Relaxed crystal structures

BaInI3 (R3c), relaxed in r2SCAN+rVV10:
{"group": "R3c", "cell": {"a": 8.9, "c": 21.603}, "sites": [["Ba", "6a", 0, 0, 0], ["In", "6a", 0, 0, 0.2109], ["I", "18b", 0.003, 0.2922, 0.1066]]}

In2AlI7 (P1), relaxed in r2SCAN+rVV10:
{"group": "P1", "cell": {"a": 7.395, "b": 7.411, "c": 8.574, "alpha": 108.46, "beta": 88.44, "gamma": 103.06}, "sites": [["In", "1a", 0.5, 0.96, 0.29], ["In", "1a", 0.0125, 0.4969, 0.0909], ["Al", "1a", 0.7758, 0.9458, 0.6835], ["I", "1a", -0.0472, 0.0775, -0.0221], ["I", "1a", 0.2149, 0.5824, 0.3763], ["I", "1a", 0.2355, 0.6393, 0.8841], ["I", "1a", 0.662, 0.5485, 0.1225], ["I", "1a", 0.7109, 0.5847, 0.6238], ["I", "1a", 0.4837, 1.0775, 0.7115], ["I", "1a", 0.9736, 1.0846, 0.4835]]}

In2AlI7 (P1), relaxed in r2SCAN+rVV10:
{"group": "P1", "cell": {"a": 6.864, "b": 7.046, "c": 10.693, "alpha": 82.01, "beta": 72.09, "gamma": 61.17}, "sites": [["In", "1a", 0, 0, 0], ["In", "1a", 0.1518, 0.4913, 0.2878], ["Al", "1a", 0.9085, 0.5045, 0.7144], ["I", "1a", 0.2116, 0.8453, 0.2836], ["I", "1a", 0.2881, 0.1736, 0.713], ["I", "1a", 0.5568, 0.1451, 0.3003], ["I", "1a", 0.5688, 0.4956, 0.894], ["I", "1a", 0.7807, 0.4985, 0.5057], ["I", "1a", 0.954, 0.8392, 0.7078], ["I", "1a", 0.9655, 0.4956, 0.0955]]}

BeInI4 (P222), relaxed in r2SCAN+rVV10:
{"group": "P222", "cell": {"a": 8.42, "b": 8.974, "c": 6.43}, "sites": [["In", "1a", 0, 0, 0], ["In", "1f", 0.5, 0, 0.5], ["Be", "1e", 0.5, 0.5, 0], ["Be", "1h", 0.5, 0.5, 0.5], ["I", "4u", 0.1796, 0.1746, 0.2559], ["I", "4u", 0.6564, 0.3581, 0.2507]]}

MgInI4 (P222), relaxed in r2SCAN+rVV10:
{"group": "P222", "cell": {"a": 8.102, "b": 8.833, "c": 7.202}, "sites": [["In", "1a", 0, 0, 0], ["In", "1f", 0.5, 0, 0.5], ["Mg", "1e", 0.5, 0.5, 0], ["Mg", "1h", 0.5, 0.5, 0.5], ["I", "4u", 0.1849, 0.1698, 0.2419], ["I", "4u", 0.6863, 0.3374, 0.2546]]}

MgInI4 (P222), relaxed in r2SCAN+rVV10:
{"group": "P222", "cell": {"a": 8.373, "b": 8.713, "c": 7.188}, "sites": [["In", "1a", 0, 0, 0], ["In", "1b", 0.5, 0, 0], ["Mg", "1e", 0.5, 0.5, 0], ["Mg", "1h", 0.5, 0.5, 0.5], ["I", "4u", 0.1829, 0.1662, 0.2445], ["I", "4u", 0.6788, 0.3336, 0.2525]]}

In2AlI7 (P1), relaxed in PBEsol:
{"group": "P1", "cell": {"a": 6.932, "b": 7.029, "c": 10.669, "alpha": 82.04, "beta": 71.55, "gamma": 61.11}, "sites": [["In", "1a", 0, 0, 0], ["In", "1a", 0.1544, 0.4918, 0.2838], ["Al", "1a", 0.9162, 0.5008, 0.7185], ["I", "1a", 0.1989, 0.8543, 0.2804], ["I", "1a", 0.2919, 0.1675, 0.7155], ["I", "1a", 0.5566, 0.1445, 0.2935], ["I", "1a", 0.5771, 0.4898, 0.8982], ["I", "1a", 0.794, 0.4953, 0.5083], ["I", "1a", 0.9528, 0.8405, 0.7146], ["I", "1a", 0.9665, 0.4964, 0.0939]]}

BeIn2I6 (P1), relaxed in PBEsol:
{"group": "P1", "cell": {"a": 7.202, "b": 6.824, "c": 7.771, "alpha": 89.79, "beta": 90.45, "gamma": 110.66}, "sites": [["In", "1a", 0.429, 0.714, 0.857], ["In", "1a", 0.9292, -0.4087, 0.4554], ["Be", "1a", 0.8121, 0.4354, -0.0443], ["I", "1a", -0.0992, -0.1988, -0.0481], ["I", "1a", 0.965, 0.3154, 0.7124], ["I", "1a", 0.2383, -0.0469, 0.4774], ["I", "1a", 0.565, 0.6184, 0.4525], ["I", "1a", -0.0125, 0.3369, 0.1946], ["I", "1a", 0.4702, 0.2485, -0.043]]}

ScIn2I7 (P1), relaxed in r2SCAN+rVV10:
{"group": "P1", "cell": {"a": 6.993, "b": 7.113, "c": 10.918, "alpha": 81.45, "beta": 70.69, "gamma": 60.35}, "sites": [["In", "1a", 0, 0, 0], ["In", "1a", 0.1409, 0.4949, 0.2804], ["Sc", "1a", 0.9211, 0.5075, 0.7125], ["I", "1a", 0.1918, 0.8484, 0.2813], ["I", "1a", 0.3191, 0.1617, 0.7263], ["I", "1a", 0.5362, 0.1452, 0.2993], ["I", "1a", 0.5689, 0.4911, 0.9075], ["I", "1a", 0.7744, 0.5037, 0.5021], ["I", "1a", 0.9909, 0.8472, 0.7058], ["I", "1a", 0.9511, 0.501, 0.0977]]}

LiIn3I6 (Fm-3m), relaxed in r2SCAN+rVV10:
{"group": "Fm-3m", "cell": {"a": 11.453}, "sites": [["In", "8c", 0.25, 0.25, 0.25], ["In", "4a", 0, 0, 0], ["Li", "4b", 0.5, 0.5, 0.5], ["I", "24e", 0.2511, 0, 0]]}
